Relaxed structures from a DFT study of Pd at the coincidence interface of Cu(111) with Ti-terminated TiN(111)

They can include metastable forms and reference structures, such as a clean host or a free molecule. Learned potentials proposed many of the starting structures, and made any amorphous part.

A slab (Cu84N27PdTi36, net moment 5.1 μB), relaxed in r2SCAN with the first 30 atoms held:
148
Lattice="7.5849 4.3791 0 -7.5849 4.3791 0 0 0 34.93" pbc="T T F"
N -1.696 2.94 12.618
N 3.361 2.94 12.618
N 0.833 7.319 12.618
N 0.833 1.48 12.66
N -4.224 4.399 12.66
N 0.833 4.399 12.66
N 5.889 4.399 12.66
N -1.696 5.859 12.66
N 3.361 5.859 12.66
Ti -2.523 1.507 13.802
Ti 2.534 1.507 13.802
Ti -0.041 2.94 13.802
Ti 5.015 2.94 13.802
Ti -2.523 4.372 13.802
Ti 2.534 4.372 13.802
Ti 0.006 5.886 13.802
Ti 2.487 7.319 13.802
Ti 0.006 8.751 13.802
Cu -1.696 2.94 16.009
Cu 3.361 2.94 16.009
Cu 0.833 7.319 16.009
Cu -0.502 0.866 16.082
Cu -4.089 2.943 16.082
Cu 0.968 2.943 16.082
Cu -5.553 5.011 16.082
Cu -0.496 5.011 16.082
Cu 4.561 5.011 16.082
Cu -3.03 5.244 16.082
Cu 2.026 5.245 16.082
Cu -1.56 7.322 16.082
Pd -1.695 2.938 4.572
Ti -0.011 0.022 6.492
Ti -2.535 1.485 6.493
Ti 2.517 1.478 6.509
Ti -5.064 2.939 6.492
Ti -0.016 2.939 6.493
Ti 5.048 2.939 6.509
Ti -2.535 4.393 6.493
Ti 2.518 4.4 6.51
Ti -0.011 5.856 6.492
N -0.852 1.478 7.653
N -3.382 2.939 7.652
N 1.687 2.939 7.659
N -5.911 4.396 7.653
N -0.852 4.4 7.652
N 4.198 4.388 7.659
N -3.387 5.868 7.659
N 1.674 5.861 7.653
N -0.849 7.318 7.653
Ti 0.835 1.48 8.878
Ti -1.695 2.939 8.879
Ti 3.361 2.939 8.88
Ti -4.224 4.4 8.878
Ti 0.834 4.398 8.878
Ti 5.888 4.397 8.878
Ti -1.697 5.859 8.878
Ti 3.361 5.857 8.878
Ti 0.833 7.318 8.873
N -0.01 0.019 10.148
N -5.067 2.939 10.148
N -0.01 5.859 10.148
N -2.538 1.479 10.151
N 2.518 1.479 10.152
N -0.01 2.939 10.151
N 5.047 2.939 10.152
N -2.539 4.399 10.151
N 2.518 4.399 10.152
Ti -0.851 1.476 11.424
Ti -3.386 2.94 11.423
Ti 1.67 2.94 11.424
Ti -5.907 4.403 11.421
Ti -0.851 4.403 11.423
Ti 4.206 4.404 11.424
Ti -3.379 5.855 11.425
Ti 1.677 5.856 11.422
Ti -0.857 7.319 11.421
Cu -2.936 2.189 18.154
Cu -0.421 2.24 18.154
Cu 2.12 2.189 18.154
Cu -6.779 4.392 18.155
Cu -4.222 4.401 18.158
Cu -1.722 4.393 18.155
Cu 0.835 4.401 18.158
Cu 3.334 4.393 18.154
Cu 5.891 4.401 18.158
Cu -2.949 6.619 18.154
Cu -0.408 6.569 18.154
Cu 2.107 6.62 18.155
Cu -1.688 1.482 20.222
Cu 0.836 1.48 20.215
Cu -5.488 3.675 20.222
Cu -2.961 3.666 20.223
Cu -0.431 3.675 20.222
Cu 2.095 3.666 20.223
Cu 4.625 3.675 20.222
Cu -4.216 5.861 20.222
Cu -1.693 5.859 20.215
Cu 0.84 5.861 20.222
Cu 3.364 5.859 20.215
Cu -0.433 8.046 20.223
Cu -0.429 0.751 22.286
Cu -4.223 2.94 22.286
Cu -1.694 2.941 22.286
Cu 0.834 2.94 22.286
Cu 3.363 2.941 22.286
Cu -5.487 5.131 22.285
Cu -2.957 5.13 22.286
Cu -0.43 5.131 22.285
Cu 2.1 5.13 22.286
Cu 4.627 5.131 22.285
Cu -1.695 7.319 22.286
Cu 0.834 7.32 22.286
Cu -2.956 2.212 24.352
Cu -0.427 2.212 24.352
Cu 2.101 2.212 24.352
Cu -6.748 4.402 24.352
Cu -4.22 4.402 24.351
Cu -1.692 4.402 24.352
Cu 0.836 4.402 24.351
Cu 3.365 4.402 24.352
Cu 5.893 4.402 24.351
Cu -2.956 6.591 24.352
Cu -0.428 6.592 24.351
Cu 2.101 6.591 24.352
Cu -1.689 1.485 26.411
Cu 0.84 1.484 26.41
Cu -5.481 3.673 26.411
Cu -2.953 3.674 26.411
Cu -0.424 3.673 26.411
Cu 2.104 3.674 26.411
Cu 4.632 3.673 26.411
Cu -4.217 5.864 26.411
Cu -1.688 5.863 26.41
Cu 0.84 5.864 26.411
Cu 3.368 5.863 26.41
Cu -0.425 8.053 26.411
Cu -0.425 0.754 28.452
Cu -4.217 2.943 28.452
Cu -1.689 2.944 28.453
Cu 0.839 2.944 28.452
Cu 3.368 2.944 28.453
Cu -5.481 5.133 28.453
Cu -2.953 5.133 28.452
Cu -0.425 5.133 28.453
Cu 2.103 5.133 28.452
Cu 4.632 5.133 28.452
Cu -1.689 7.323 28.452
Cu 0.839 7.323 28.453

A slab (Cu84N27PdTi36, net moment 5.3 μB), relaxed in r2SCAN with the first 30 atoms held:
148
Lattice="7.5849 4.3791 0 -7.5849 4.3791 0 0 0 34.93" pbc="T T F"
N -1.696 2.94 12.618
N 3.361 2.94 12.618
N 0.833 7.319 12.618
N 0.833 1.48 12.66
N -4.224 4.399 12.66
N 0.833 4.399 12.66
N 5.889 4.399 12.66
N -1.696 5.859 12.66
N 3.361 5.859 12.66
Ti -2.523 1.507 13.802
Ti 2.534 1.507 13.802
Ti -0.041 2.94 13.802
Ti 5.015 2.94 13.802
Ti -2.523 4.372 13.802
Ti 2.534 4.372 13.802
Ti 0.006 5.886 13.802
Ti 2.487 7.319 13.802
Ti 0.006 8.751 13.802
Cu -1.696 2.94 16.009
Cu 3.361 2.94 16.009
Cu 0.833 7.319 16.009
Cu -0.502 0.866 16.082
Cu -4.089 2.943 16.082
Cu 0.968 2.943 16.082
Cu -5.553 5.011 16.082
Cu -0.496 5.011 16.082
Cu 4.561 5.011 16.082
Cu -3.03 5.244 16.082
Cu 2.026 5.245 16.082
Cu -1.56 7.322 16.082
Pd -0.852 1.48 4.574
Ti -0.015 0.029 6.497
Ti -2.527 1.48 6.496
Ti 2.513 1.48 6.488
Ti -5.067 2.938 6.507
Ti -0.016 2.93 6.496
Ti 5.049 2.944 6.488
Ti -2.535 4.393 6.488
Ti 2.518 4.399 6.508
Ti -0.009 5.859 6.508
N -3.381 5.858 7.636
N -0.853 1.479 7.696
N -3.383 2.944 7.654
N 1.681 2.938 7.654
N -5.904 4.4 7.654
N -0.856 4.403 7.654
N 4.202 4.394 7.654
N 1.676 5.858 7.658
N -0.856 7.314 7.654
Ti 0.845 1.479 8.885
Ti -1.701 2.949 8.889
Ti 3.363 2.936 8.872
Ti -4.222 4.402 8.868
Ti 0.832 4.397 8.876
Ti 5.884 4.389 8.885
Ti -1.699 5.858 8.868
Ti 3.363 5.859 8.876
Ti 0.832 7.32 8.88
N -5.067 2.94 10.148
N 2.519 4.397 10.148
N -0.011 5.859 10.148
N -0.01 0.019 10.151
N -2.538 1.48 10.151
N 2.521 1.48 10.15
N -0.01 2.94 10.151
N 5.045 2.938 10.151
N -2.539 4.4 10.151
Ti -0.851 1.476 11.425
Ti -3.387 2.939 11.424
Ti 1.671 2.941 11.424
Ti -5.907 4.403 11.424
Ti -0.85 4.404 11.424
Ti 4.205 4.404 11.424
Ti -3.379 5.855 11.421
Ti 1.678 5.855 11.424
Ti -0.857 7.318 11.424
Cu -2.936 2.189 18.154
Cu -0.421 2.24 18.154
Cu 2.12 2.189 18.154
Cu -6.779 4.393 18.155
Cu -4.222 4.401 18.158
Cu -1.722 4.393 18.155
Cu 0.835 4.401 18.158
Cu 3.334 4.393 18.154
Cu 5.891 4.401 18.158
Cu -2.949 6.62 18.154
Cu -0.408 6.569 18.154
Cu 2.107 6.62 18.155
Cu -1.688 1.482 20.222
Cu 0.836 1.48 20.215
Cu -5.488 3.675 20.222
Cu -2.962 3.666 20.223
Cu -0.431 3.675 20.222
Cu 2.095 3.667 20.223
Cu 4.625 3.675 20.222
Cu -4.216 5.861 20.222
Cu -1.693 5.859 20.215
Cu 0.84 5.861 20.222
Cu 3.364 5.859 20.215
Cu -0.433 8.046 20.223
Cu -0.429 0.751 22.286
Cu -4.223 2.94 22.286
Cu -1.694 2.941 22.286
Cu 0.834 2.94 22.286
Cu 3.363 2.941 22.286
Cu -5.487 5.131 22.285
Cu -2.957 5.13 22.286
Cu -0.43 5.131 22.285
Cu 2.099 5.13 22.286
Cu 4.627 5.131 22.285
Cu -1.695 7.319 22.286
Cu 0.834 7.32 22.286
Cu -2.956 2.213 24.352
Cu -0.427 2.212 24.352
Cu 2.101 2.213 24.352
Cu -6.748 4.402 24.352
Cu -4.22 4.402 24.351
Cu -1.692 4.402 24.352
Cu 0.836 4.402 24.351
Cu 3.365 4.402 24.352
Cu 5.893 4.402 24.351
Cu -2.956 6.591 24.352
Cu -0.427 6.592 24.352
Cu 2.101 6.591 24.352
Cu -1.689 1.485 26.411
Cu 0.84 1.484 26.41
Cu -5.481 3.674 26.411
Cu -2.953 3.674 26.411
Cu -0.424 3.674 26.411
Cu 2.104 3.674 26.411
Cu 4.632 3.674 26.411
Cu -4.217 5.864 26.411
Cu -1.688 5.863 26.41
Cu 0.84 5.864 26.411
Cu 3.369 5.863 26.41
Cu -0.425 8.053 26.411
Cu -0.425 0.754 28.452
Cu -4.217 2.944 28.452
Cu -1.689 2.944 28.453
Cu 0.839 2.944 28.452
Cu 3.368 2.944 28.453
Cu -5.481 5.133 28.453
Cu -2.953 5.134 28.452
Cu -0.425 5.133 28.453
Cu 2.104 5.134 28.452
Cu 4.632 5.133 28.452
Cu -1.689 7.323 28.452
Cu 0.839 7.323 28.453

A slab (Cu83N27PdTi36, net moment 5.6 μB), relaxed in r2SCAN with the first 30 atoms held:
147
Lattice="7.5849 4.3791 0 -7.5849 4.3791 0 0 0 34.93" pbc="T T F"
N -1.696 2.94 12.618
N 3.361 2.94 12.618
N 0.833 7.319 12.618
N 0.833 1.48 12.66
N -4.224 4.399 12.66
N 0.833 4.399 12.66
N 5.889 4.399 12.66
N -1.696 5.859 12.66
N 3.361 5.859 12.66
Ti -2.523 1.507 13.802
Ti 2.534 1.507 13.802
Ti -0.041 2.94 13.802
Ti 5.015 2.94 13.802
Ti -2.523 4.372 13.802
Ti 2.534 4.372 13.802
Ti 0.006 5.886 13.802
Ti 2.487 7.319 13.802
Ti 0.006 8.751 13.802
Cu -1.696 2.94 16.009
Cu 3.361 2.94 16.009
Cu 0.833 7.319 16.009
Cu -0.502 0.866 16.082
Cu -4.089 2.943 16.082
Cu 0.968 2.943 16.082
Cu -5.553 5.011 16.082
Cu -0.496 5.011 16.082
Cu 4.561 5.011 16.082
Cu -3.03 5.244 16.082
Cu 2.026 5.245 16.082
Cu -1.56 7.322 16.082
Ti -0.01 0.02 6.502
Ti -2.538 1.48 6.502
Ti 2.519 1.48 6.502
Ti -5.067 2.939 6.502
Ti -0.01 2.939 6.502
Ti 5.046 2.939 6.502
Ti -2.538 4.399 6.502
Ti 2.518 4.399 6.502
Ti -0.01 5.859 6.502
N -0.853 1.48 7.656
N -3.381 2.939 7.656
N 1.676 2.939 7.656
N -5.91 4.399 7.656
N -0.853 4.399 7.656
N 4.204 4.399 7.656
N -3.381 5.859 7.656
N 1.676 5.859 7.656
N -0.853 7.319 7.656
Ti 0.833 1.479 8.877
Ti -1.695 2.939 8.881
Ti 3.361 2.939 8.881
Ti -4.224 4.399 8.877
Ti 0.833 4.399 8.877
Ti 5.89 4.399 8.877
Ti -1.695 5.859 8.877
Ti 3.361 5.859 8.877
Ti 0.833 7.318 8.881
N -0.01 0.02 10.15
N -2.538 1.48 10.15
N 2.518 1.48 10.149
N -5.067 2.94 10.149
N -0.01 2.94 10.15
N 5.046 2.94 10.15
N -2.538 4.399 10.149
N 2.518 4.399 10.149
N -0.01 5.859 10.15
Ti -0.851 1.476 11.424
Ti -3.386 2.94 11.424
Ti 1.671 2.94 11.424
Ti -5.907 4.404 11.424
Ti -0.851 4.404 11.424
Ti 4.206 4.404 11.424
Ti -3.379 5.855 11.424
Ti 1.678 5.855 11.424
Ti -0.858 7.319 11.424
Cu -2.936 2.189 18.154
Cu -0.422 2.24 18.154
Cu 2.12 2.189 18.154
Cu -6.779 4.392 18.155
Cu -4.222 4.4 18.158
Cu -1.723 4.392 18.155
Cu 0.835 4.4 18.158
Cu 3.334 4.392 18.154
Cu 5.891 4.4 18.158
Cu -2.95 6.619 18.154
Cu -0.408 6.568 18.154
Cu 2.107 6.619 18.154
Cu -1.688 1.481 20.222
Cu 0.835 1.48 20.215
Cu -5.488 3.674 20.223
Cu -2.962 3.666 20.224
Cu -0.432 3.674 20.222
Cu 2.095 3.666 20.222
Cu 4.625 3.674 20.223
Cu -4.216 5.86 20.222
Cu -1.694 5.859 20.215
Cu 0.84 5.861 20.222
Cu 3.364 5.859 20.215
Cu -0.434 8.045 20.223
Cu -0.429 0.75 22.285
Cu -4.223 2.939 22.288
Cu -1.694 2.94 22.284
Cu 0.833 2.939 22.285
Cu 3.362 2.94 22.284
Cu -5.487 5.13 22.283
Cu -2.957 5.129 22.288
Cu -0.43 5.131 22.283
Cu 2.099 5.13 22.284
Cu 4.625 5.13 22.287
Cu -1.695 7.318 22.288
Cu 0.834 7.32 22.287
Cu 2.102 2.211 24.35
Cu 0.837 4.402 24.349
Cu -2.953 2.211 24.352
Cu -0.426 2.212 24.352
Cu -6.748 4.404 24.352
Cu -4.22 4.403 24.351
Cu -1.688 4.399 24.353
Cu 3.363 4.399 24.352
Cu 5.894 4.403 24.351
Cu -2.957 6.591 24.353
Cu -0.426 6.59 24.352
Cu 2.101 6.589 24.352
Cu -1.685 1.485 26.415
Cu 0.841 1.474 26.411
Cu -5.481 3.668 26.407
Cu -2.954 3.673 26.407
Cu -0.428 3.675 26.412
Cu 2.108 3.674 26.409
Cu 4.634 3.673 26.407
Cu -4.22 5.863 26.416
Cu -1.69 5.861 26.407
Cu 0.84 5.859 26.415
Cu 3.371 5.86 26.407
Cu -0.425 8.049 26.407
Cu -4.218 2.94 28.449
Cu -1.69 7.319 28.449
Cu -0.444 0.716 28.464
Cu -1.729 2.943 28.465
Cu 3.406 2.943 28.464
Cu -5.463 5.094 28.465
Cu -2.956 5.131 28.452
Cu 4.633 5.131 28.452
Cu -0.446 5.163 28.465
Cu 2.123 5.163 28.463
Cu 0.838 7.318 28.452
Pd 0.837 2.939 28.553

A slab (Cu83N27PdTi36, net moment 5.6 μB), relaxed in r2SCAN with the first 30 atoms held:
147
Lattice="7.5849 4.3791 0 -7.5849 4.3791 0 0 0 34.93" pbc="T T F"
N -1.696 2.94 12.618
N 3.361 2.94 12.618
N 0.833 7.319 12.618
N 0.833 1.48 12.66
N -4.224 4.399 12.66
N 0.833 4.399 12.66
N 5.889 4.399 12.66
N -1.696 5.859 12.66
N 3.361 5.859 12.66
Ti -2.523 1.507 13.802
Ti 2.534 1.507 13.802
Ti -0.041 2.94 13.802
Ti 5.015 2.94 13.802
Ti -2.523 4.372 13.802
Ti 2.534 4.372 13.802
Ti 0.006 5.886 13.802
Ti 2.487 7.319 13.802
Ti 0.006 8.751 13.802
Cu -1.696 2.94 16.009
Cu 3.361 2.94 16.009
Cu 0.833 7.319 16.009
Cu -0.502 0.866 16.082
Cu -4.089 2.943 16.082
Cu 0.968 2.943 16.082
Cu -5.553 5.011 16.082
Cu -0.496 5.011 16.082
Cu 4.561 5.011 16.082
Cu -3.03 5.244 16.082
Cu 2.026 5.245 16.082
Cu -1.56 7.322 16.082
Ti -0.01 0.02 6.503
Ti -2.538 1.48 6.503
Ti 2.518 1.48 6.502
Ti -5.067 2.94 6.502
Ti -0.01 2.94 6.502
Ti 5.046 2.94 6.502
Ti -2.538 4.399 6.503
Ti 2.518 4.399 6.502
Ti -0.01 5.859 6.503
N -0.853 1.48 7.656
N -3.381 2.94 7.656
N 1.675 2.94 7.656
N -5.909 4.399 7.656
N -0.853 4.399 7.656
N 4.204 4.399 7.656
N -3.381 5.859 7.656
N 1.675 5.859 7.656
N -0.853 7.319 7.656
Ti 0.833 1.48 8.877
Ti -1.696 2.939 8.881
Ti 3.361 2.939 8.881
Ti -4.224 4.399 8.877
Ti 0.833 4.399 8.877
Ti 5.889 4.399 8.877
Ti -1.696 5.859 8.877
Ti 3.361 5.859 8.877
Ti 0.833 7.319 8.881
N -0.01 0.02 10.15
N -2.538 1.48 10.15
N 2.518 1.48 10.15
N -5.067 2.94 10.15
N -0.011 2.94 10.15
N 5.046 2.94 10.15
N -2.538 4.399 10.15
N 2.518 4.399 10.15
N -0.01 5.86 10.15
Ti -0.851 1.476 11.425
Ti -3.386 2.94 11.424
Ti 1.67 2.94 11.424
Ti -5.907 4.404 11.424
Ti -0.851 4.404 11.424
Ti 4.206 4.404 11.424
Ti -3.379 5.855 11.424
Ti 1.678 5.855 11.424
Ti -0.858 7.319 11.424
Cu -2.936 2.189 18.154
Cu -0.421 2.239 18.153
Cu 2.12 2.189 18.154
Cu -6.779 4.391 18.155
Cu -4.223 4.4 18.159
Cu -1.724 4.392 18.153
Cu 0.835 4.401 18.157
Cu 3.335 4.392 18.155
Cu 5.891 4.399 18.159
Cu -2.95 6.62 18.155
Cu -0.408 6.568 18.154
Cu 2.108 6.619 18.155
Cu -1.688 1.48 20.221
Cu 0.834 1.478 20.214
Cu -5.488 3.674 20.228
Cu -2.963 3.666 20.222
Cu -0.432 3.675 20.219
Cu 2.095 3.666 20.221
Cu 4.625 3.674 20.228
Cu -4.219 5.861 20.224
Cu -1.695 5.858 20.213
Cu 0.841 5.86 20.221
Cu 3.366 5.86 20.217
Cu -0.434 8.042 20.224
Cu -0.428 0.744 22.283
Cu -4.219 2.942 22.291
Cu -1.694 2.94 22.28
Cu 0.836 2.939 22.28
Cu 3.36 2.943 22.291
Cu -5.489 5.132 22.291
Cu -2.962 5.133 22.283
Cu -0.429 5.132 22.279
Cu 2.106 5.133 22.282
Cu 4.631 5.132 22.29
Cu -1.694 7.315 22.291
Cu 0.836 7.316 22.291
Cu -0.425 2.191 24.328
Cu -1.707 4.412 24.328
Cu 0.857 4.413 24.327
Cu -2.949 2.215 24.362
Cu 2.099 2.215 24.361
Cu -6.745 4.395 24.357
Cu -4.223 4.406 24.356
Cu 3.374 4.405 24.356
Cu 5.896 4.396 24.356
Cu -2.959 6.595 24.357
Cu -0.425 6.587 24.361
Cu 2.11 6.594 24.357
Cu -1.707 1.451 26.428
Cu 0.861 1.45 26.427
Cu -5.479 3.672 26.425
Cu -2.989 3.672 26.427
Pd -0.423 3.672 26.441
Cu 2.143 3.672 26.427
Cu 4.634 3.673 26.425
Cu -4.216 5.863 26.424
Cu -1.705 5.895 26.427
Cu 0.859 5.896 26.428
Cu 3.369 5.862 26.423
Cu -0.423 8.053 26.423
Cu -0.424 0.756 28.472
Cu -4.224 2.937 28.479
Cu -1.719 2.925 28.523
Cu 0.871 2.924 28.521
Cu 3.376 2.937 28.479
Cu -5.471 5.128 28.479
Cu -2.95 5.131 28.472
Cu 2.102 5.131 28.472
Cu 4.624 5.128 28.479
Cu -0.425 5.168 28.522
Cu -1.687 7.331 28.478
Cu 0.839 7.332 28.479

A slab (Cu83N27PdTi36, net moment 5.3 μB), relaxed in r2SCAN with the first 30 atoms held:
147
Lattice="7.5849 4.3791 0 -7.5849 4.3791 0 0 0 34.93" pbc="T T F"
N -1.696 2.94 12.618
N 3.361 2.94 12.618
N 0.833 7.319 12.618
N 0.833 1.48 12.66
N -4.224 4.399 12.66
N 0.833 4.399 12.66
N 5.889 4.399 12.66
N -1.696 5.859 12.66
N 3.361 5.859 12.66
Ti -2.523 1.507 13.802
Ti 2.534 1.507 13.802
Ti -0.041 2.94 13.802
Ti 5.015 2.94 13.802
Ti -2.523 4.372 13.802
Ti 2.534 4.372 13.802
Ti 0.006 5.886 13.802
Ti 2.487 7.319 13.802
Ti 0.006 8.751 13.802
Cu -1.696 2.94 16.009
Cu 3.361 2.94 16.009
Cu 0.833 7.319 16.009
Cu -0.502 0.866 16.082
Cu -4.089 2.943 16.082
Cu 0.968 2.943 16.082
Cu -5.553 5.011 16.082
Cu -0.496 5.011 16.082
Cu 4.561 5.011 16.082
Cu -3.03 5.244 16.082
Cu 2.026 5.245 16.082
Cu -1.56 7.322 16.082
Pd 1.673 2.953 4.573
Ti -0.007 0.026 6.488
Ti -2.538 1.482 6.508
Ti 2.513 1.492 6.495
Ti -5.067 2.941 6.508
Ti 0.001 2.941 6.497
Ti 5.04 2.941 6.487
Ti -2.538 4.4 6.508
Ti 2.513 4.391 6.497
Ti -0.007 5.856 6.487
N -0.853 7.32 7.636
N -0.855 1.476 7.654
N -3.381 2.94 7.658
N 1.676 2.941 7.696
N -5.913 4.396 7.653
N -0.855 4.405 7.654
N 4.209 4.399 7.654
N -3.376 5.861 7.653
N 1.672 5.864 7.654
Ti 0.827 1.47 8.885
Ti -1.694 2.94 8.88
Ti 3.373 2.94 8.889
Ti -4.225 4.402 8.875
Ti 0.827 4.41 8.885
Ti 5.891 4.397 8.868
Ti -1.694 5.863 8.868
Ti 3.36 5.858 8.876
Ti 0.829 7.319 8.872
N -2.537 1.48 10.148
N -5.068 2.94 10.148
N -2.538 4.4 10.148
N -0.011 0.019 10.15
N 2.519 1.48 10.15
N -0.011 2.94 10.151
N 5.048 2.94 10.151
N 2.519 4.399 10.151
N -0.011 5.862 10.15
Ti -0.851 1.476 11.424
Ti -3.386 2.94 11.423
Ti 1.67 2.94 11.425
Ti -5.906 4.404 11.424
Ti -0.851 4.404 11.424
Ti 4.206 4.405 11.424
Ti -3.379 5.855 11.424
Ti 1.678 5.856 11.424
Ti -0.858 7.319 11.421
Cu -2.937 2.189 18.154
Cu -0.422 2.24 18.155
Cu 2.12 2.189 18.155
Cu -6.779 4.392 18.155
Cu -4.222 4.4 18.157
Cu -1.723 4.392 18.155
Cu 0.834 4.4 18.159
Cu 3.333 4.392 18.155
Cu 5.89 4.4 18.158
Cu -2.95 6.618 18.154
Cu -0.408 6.569 18.153
Cu 2.106 6.619 18.154
Cu -1.689 1.481 20.222
Cu 0.835 1.48 20.217
Cu -5.488 3.676 20.222
Cu -2.961 3.665 20.222
Cu -0.431 3.674 20.225
Cu 2.094 3.665 20.225
Cu 4.624 3.673 20.221
Cu -4.216 5.86 20.223
Cu -1.692 5.858 20.215
Cu 0.84 5.861 20.223
Cu 3.362 5.859 20.214
Cu -0.434 8.046 20.222
Cu -0.43 0.752 22.288
Cu -4.223 2.938 22.283
Cu -1.694 2.938 22.287
Cu 0.833 2.939 22.293
Cu 3.361 2.939 22.287
Cu -5.486 5.132 22.288
Cu -2.955 5.128 22.282
Cu -0.428 5.131 22.288
Cu 2.097 5.129 22.288
Cu 4.623 5.128 22.282
Cu -1.696 7.318 22.283
Cu 0.834 7.322 22.282
Cu -2.956 2.208 24.347
Cu -4.216 4.403 24.346
Cu 5.89 4.403 24.346
Cu -2.954 6.586 24.347
Cu -0.424 6.593 24.347
Cu 2.098 6.594 24.347
Cu -0.424 2.213 24.362
Cu 2.099 2.213 24.362
Cu -6.748 4.409 24.351
Cu -1.684 4.397 24.351
Cu 0.837 4.399 24.361
Cu 3.359 4.397 24.351
Cu -1.681 1.488 26.408
Cu 0.84 1.506 26.447
Cu -5.484 3.673 26.397
Cu -2.951 3.673 26.397
Cu -0.405 3.661 26.446
Cu 2.083 3.661 26.445
Cu 4.628 3.673 26.397
Cu -4.226 5.867 26.408
Cu -1.689 5.858 26.397
Cu 0.838 5.852 26.408
Cu 3.367 5.858 26.397
Cu -0.424 8.054 26.397
Cu -0.439 0.731 28.418
Cu -1.715 2.941 28.419
Cu 3.39 2.94 28.419
Cu -5.469 5.11 28.42
Cu -2.951 5.13 28.447
Cu 4.628 5.129 28.446
Cu -0.437 5.153 28.42
Cu 2.113 5.153 28.419
Cu 0.838 7.324 28.447
Cu -4.218 2.941 28.452
Cu -1.69 7.32 28.453
